Relaxed structures: R-3 Te4O9(0001) on C2/m Ga4GeO8(20-1)

1 cell of Te4O9(0001) on 3 of Ga4GeO8(20-1), with [2-1-10] along [132]; the film is strained by −3.0% and −4.2% in the plane and +3.0% along its normal. The learned potential PET-MAD placed the film on the substrate, for up to three pairs of terminations. DFT then relaxed up to 6 Å on each side of the interface, with the rest of the substrate held and the rest of the film rigid, and the same atoms of each slab alone.

The interface (36 Ga, 9 Ge, 144 O and 32 Te atoms), relaxed in r2SCAN+rVV10:
221
Lattice="-4.5107 -7.7177 0 4.5107 -7.7177 0 0 0 51.84" pbc="T T F"
O -0.001 -14.334 6.665
O -1.504 -6.616 6.665
O 1.503 -6.616 6.665
Ga -3.007 -6.803 7.543
Ga 0 -6.804 7.543
Ga 3.007 -6.804 7.543
O -3.01 -8.342 8.694
O -0.003 -8.342 8.694
O 3.004 -8.342 8.694
O -3.008 -5.354 8.898
O 0 -5.354 8.898
O 3.007 -5.354 8.898
O -1.505 -10.583 9.018
O 1.502 -10.583 9.018
O -0.002 -2.865 9.018
Ga -0.002 -11.781 9.119
Ga -1.506 -4.063 9.119
Ga 1.501 -4.063 9.119
Ge -1.506 -8.848 9.755
Ge 1.501 -8.848 9.755
Ge -0.003 -1.131 9.755
O -0.002 -14.899 10.58
O -1.505 -7.181 10.58
O 1.502 -7.181 10.58
Ga -3.009 -6.054 10.842
Ga -0.002 -6.055 10.842
Ga 3.005 -6.055 10.842
O -3.009 -9.399 10.919
O -0.002 -9.399 10.919
O 3.005 -9.399 10.919
O 0 -12.323 10.986
O -1.503 -4.606 10.986
O 1.504 -4.606 10.986
Ga 0 -10.81 12.095
Ga -1.504 -3.092 12.095
Ga 1.504 -3.092 12.095
O -3.007 -6.182 12.784
O 0 -6.182 12.784
O 3.007 -6.182 12.784
O -1.504 -10.862 13.116
O 1.504 -10.862 13.116
O 0 -3.144 13.116
Ga 0 -13.988 13.809
Ga -1.504 -6.27 13.809
Ga 1.504 -6.27 13.809
O -1.504 -7.814 14.819
O 1.504 -7.814 14.819
O 0 -0.096 14.819
O 0 -12.497 14.947
O -1.504 -4.779 14.947
O 1.504 -4.779 14.947
Ga -1.504 -11.126 15.041
Ga 1.504 -11.126 15.041
Ga 0 -3.408 15.041
O -3.007 -9.976 15.36
O 0 -9.976 15.36
O 3.007 -9.976 15.36
Ge -3.007 -8.254 15.983
Ge 0 -8.254 15.983
Ge 3.007 -8.254 15.983
O -3.007 -6.532 16.607
O 0 -6.532 16.607
O 3.007 -6.532 16.607
Ga 0 -13.1 16.925
Ga -1.504 -5.382 16.925
Ga 1.504 -5.382 16.925
O -1.504 -11.728 17.02
O 1.504 -11.728 17.02
O 0 -4.011 17.02
O -1.504 -8.694 17.148
O 1.504 -8.694 17.148
O 0 -0.976 17.148
Ga -1.504 -10.237 18.158
Ga 1.504 -10.237 18.158
Ga 0 -2.52 18.158
O 0 -13.363 18.851
O -1.504 -5.646 18.851
O 1.504 -5.646 18.851
O 0 -10.326 19.183
O -1.504 -2.608 19.183
O 1.504 -2.608 19.183
Ga -3.007 -5.714 19.87
Ga 0 -5.722 19.867
Ga 3.007 -5.714 19.869
O -1.506 -11.917 20.978
O 1.5 -11.917 20.981
O -3.007 -7.136 21.028
O -0.002 -7.135 21.037
O 3.009 -7.134 21.027
O 0.006 -4.205 20.972
Ga -0.003 -10.469 21.13
Ga -1.502 -2.759 21.114
Ga 1.504 -2.758 21.12
O -1.508 -9.343 21.388
O 1.506 -9.348 21.388
O 0.002 -1.631 21.386
Ge 0.003 -15.386 22.185
Ge -1.502 -7.674 22.208
Ge 1.499 -7.678 22.203
Ga 0.003 -4.757 22.842
O -0.002 -13.655 22.914
Ga -1.503 -12.457 22.853
Ga 1.496 -12.45 22.86
O -1.509 -5.934 22.919
O 1.506 -5.94 22.919
O -1.487 -3.457 23.04
O -0.014 -11.164 23.066
O 1.495 -3.453 23.067
O -3.006 -8.176 23.261
O -0.002 -8.186 23.279
O 3.008 -8.169 23.255
Ga 3.026 -9.722 24.338
Ga -3.008 -9.712 24.386
Ga -0.015 -9.708 24.45
O 1.531 -10.026 25.203
O -1.527 -9.924 25.302
O -0.006 -2.123 25.279
O 1.235 -8.065 27.479
O -1.18 -7.087 27.492
O 0.872 -5.509 27.481
Te 2.421 -9.602 27.745
Te -3.089 -7.407 27.746
Te 1.606 -3.718 27.748
O 1.222 -13.22 27.85
O -1.198 -12.282 27.89
O 0.831 -10.654 27.909
O -2.076 -9.595 28.322
O 3.922 -7.655 28.324
O -0.891 -3.523 28.307
Te 0.315 -6.897 28.641
Te 0.3 -12.063 29.095
O 2.519 -9.308 29.641
O -2.879 -7.604 29.634
O 1.266 -3.753 29.63
O 1.804 -6.592 29.835
O -0.149 -8.327 29.851
O -0.667 -5.797 29.884
Te -1.762 -9.279 30.189
Te 3.431 -7.521 30.173
Te -0.759 -3.918 30.168
O -0.306 -13.418 30.274
O 1.79 -11.928 30.266
O -0.576 -10.863 30.281
O -3.698 -8.107 32.546
O 1.206 -2.925 32.548
O 3.322 -9.697 32.555
Te 1.377 -9.965 32.686
Te -2.907 -6.317 32.681
Te 2.392 -4.484 32.668
O 1.293 -8.049 32.877
O -1.225 -7.244 32.893
O 0.749 -5.478 32.877
O -0.656 -10.126 33.231
O 3.547 -6.142 33.219
O -2.022 -4.497 33.233
Te 0.287 -1.768 33.736
Te 0.28 -6.919 34.051
O -1.916 -11.909 34.55
O 1.518 -10.267 34.565
O -3.283 -6.271 34.558
O -2.721 -9.162 34.894
O 3.789 -8.357 34.915
O -0.184 -3.211 34.906
Te -1.036 -10.085 35.108
Te 3.701 -6.44 35.098
Te -1.828 -4.203 35.115
O -0.258 -8.292 35.242
O 1.758 -6.714 35.229
O -0.636 -5.756 35.235
O 1.206 -13.216 37.506
O -1.189 -12.269 37.513
O 0.813 -10.679 37.504
Te 1.603 -8.889 37.639
Te -2.119 -7.056 37.626
Te 1.377 -4.82 37.644
O -3.761 -8.05 37.835
O 1.293 -2.904 37.835
O -1.225 -2.098 37.851
O -0.964 -8.715 38.177
O 2.488 -7.07 38.191
O -0.656 -4.981 38.189
Te 0.287 -12.059 38.694
Te 0.28 -1.774 39.009
O 1.227 -8.843 39.516
O -1.916 -6.764 39.508
O 1.518 -5.122 39.523
O -0.183 -13.501 39.864
O 1.79 -11.735 39.852
O -0.722 -10.93 39.873
Te -0.81 -9.013 40.056
Te 2.683 -6.776 40.073
Te -1.036 -4.94 40.066
O -2.752 -9.287 40.187
O 3.875 -8.329 40.193
O -0.258 -3.147 40.2
O 1.144 -8.102 42.434
O 0.858 -5.54 42.447
Te 2.343 -9.685 42.533
O -1.227 -7.058 42.452
Te -3.191 -7.36 42.559
Te 1.645 -3.718 42.553
O 1.256 -13.184 42.817
O 0.71 -10.642 42.824
O -1.236 -12.393 42.852
O -1.93 -9.647 43.09
O 3.795 -7.498 43.081
O -1.049 -3.648 43.074
Te 0.264 -6.91 43.631
Te 0.259 -12.072 44.05
O 2.639 -9.374 44.413
O -3.08 -7.772 44.435
O 1.172 -3.565 44.416
O 1.769 -6.654 44.829
O -0.249 -8.322 44.85
O -0.685 -5.757 44.863
Te -1.845 -9.388 45.006
Te 3.48 -7.513 44.982
Te -0.87 -3.847 44.982
O -0.273 -13.464 45.228
O 1.737 -11.861 45.224
O -0.677 -10.925 45.236

The strained slab of R-3 Te4O9(0001) alone (72 O and 32 Te atoms), relaxed in r2SCAN+rVV10:
104
Lattice="-4.5107 -7.7177 0 4.5107 -7.7177 0 0 0 32" pbc="T T F"
O 1.223 -8.062 7.147
O -1.176 -7.091 7.164
O 0.858 -5.512 7.159
Te 2.4 -9.593 7.343
Te -3.08 -7.404 7.372
Te 1.607 -3.737 7.37
O 1.229 -13.227 7.499
O -1.203 -12.303 7.532
O 0.825 -10.665 7.508
O -2.051 -9.614 7.939
O 3.909 -7.669 7.933
O -0.895 -3.492 7.912
Te 0.308 -6.897 8.316
Te 0.299 -12.065 8.718
O 2.511 -9.319 9.238
O -2.907 -7.632 9.263
O 1.261 -3.732 9.251
O -0.165 -8.317 9.532
O 1.802 -6.601 9.504
O -0.67 -5.775 9.539
Te -1.774 -9.297 9.812
Te 3.439 -7.533 9.788
Te -0.768 -3.889 9.781
O -0.302 -13.43 9.891
O 1.79 -11.924 9.884
O -0.571 -10.868 9.906
O 3.313 -9.696 12.183
O -3.706 -8.106 12.174
O 1.198 -2.925 12.176
Te 1.368 -9.964 12.314
Te -2.916 -6.316 12.308
Te 2.383 -4.483 12.296
O 1.284 -8.049 12.505
O -1.234 -7.243 12.521
O 0.741 -5.477 12.505
O 3.538 -6.142 12.847
O -0.665 -10.126 12.859
O -2.031 -4.497 12.861
Te 0.279 -1.768 13.364
Te 0.271 -6.919 13.679
O -1.925 -11.909 14.178
O 1.509 -10.267 14.193
O -3.292 -6.271 14.186
O -2.73 -9.162 14.522
O 3.78 -8.357 14.543
O -0.192 -3.211 14.534
Te -1.044 -10.085 14.736
Te 3.692 -6.44 14.726
Te -1.837 -4.203 14.742
O -0.266 -8.292 14.87
O 1.75 -6.714 14.857
O -0.645 -5.756 14.863
O 1.198 -13.215 17.134
O -1.198 -12.269 17.141
O 0.804 -10.679 17.132
Te 1.594 -8.889 17.266
Te -2.127 -7.056 17.254
Te 1.368 -4.819 17.272
O 3.277 -9.816 17.479
O -3.77 -8.05 17.463
O 1.284 -2.903 17.463
O -0.972 -8.715 17.805
O 2.479 -7.069 17.819
O -0.665 -4.981 17.817
Te 0.279 -12.058 18.322
Te 0.271 -1.774 18.637
O 1.219 -8.843 19.144
O -1.925 -6.764 19.136
O 1.509 -5.122 19.151
O -0.192 -13.501 19.492
O 1.781 -11.734 19.48
O -0.73 -10.93 19.5
Te -0.818 -9.012 19.684
Te 2.674 -6.775 19.7
Te -1.044 -4.94 19.694
O -2.761 -9.286 19.815
O 3.866 -8.328 19.821
O -0.266 -3.147 19.828
O 1.135 -8.102 22.061
O -1.236 -7.057 22.08
O 0.849 -5.54 22.074
Te 2.334 -9.684 22.161
Te -3.2 -7.359 22.187
Te 1.636 -3.717 22.181
O 1.247 -13.183 22.445
O -1.245 -12.392 22.48
O 0.702 -10.641 22.451
O -1.939 -9.647 22.718
O 3.786 -7.498 22.709
O -1.057 -3.648 22.702
Te 0.255 -6.909 23.259
Te 0.25 -12.071 23.678
O 2.631 -9.373 24.041
O 1.164 -3.565 24.043
O -3.088 -7.772 24.063
O -0.257 -8.322 24.478
O 1.76 -6.654 24.456
O -0.694 -5.756 24.49
Te -1.854 -9.388 24.634
Te 3.471 -7.513 24.61
Te -0.879 -3.847 24.609
O -0.282 -13.463 24.856
O 1.728 -11.86 24.852
O -0.686 -10.925 24.864
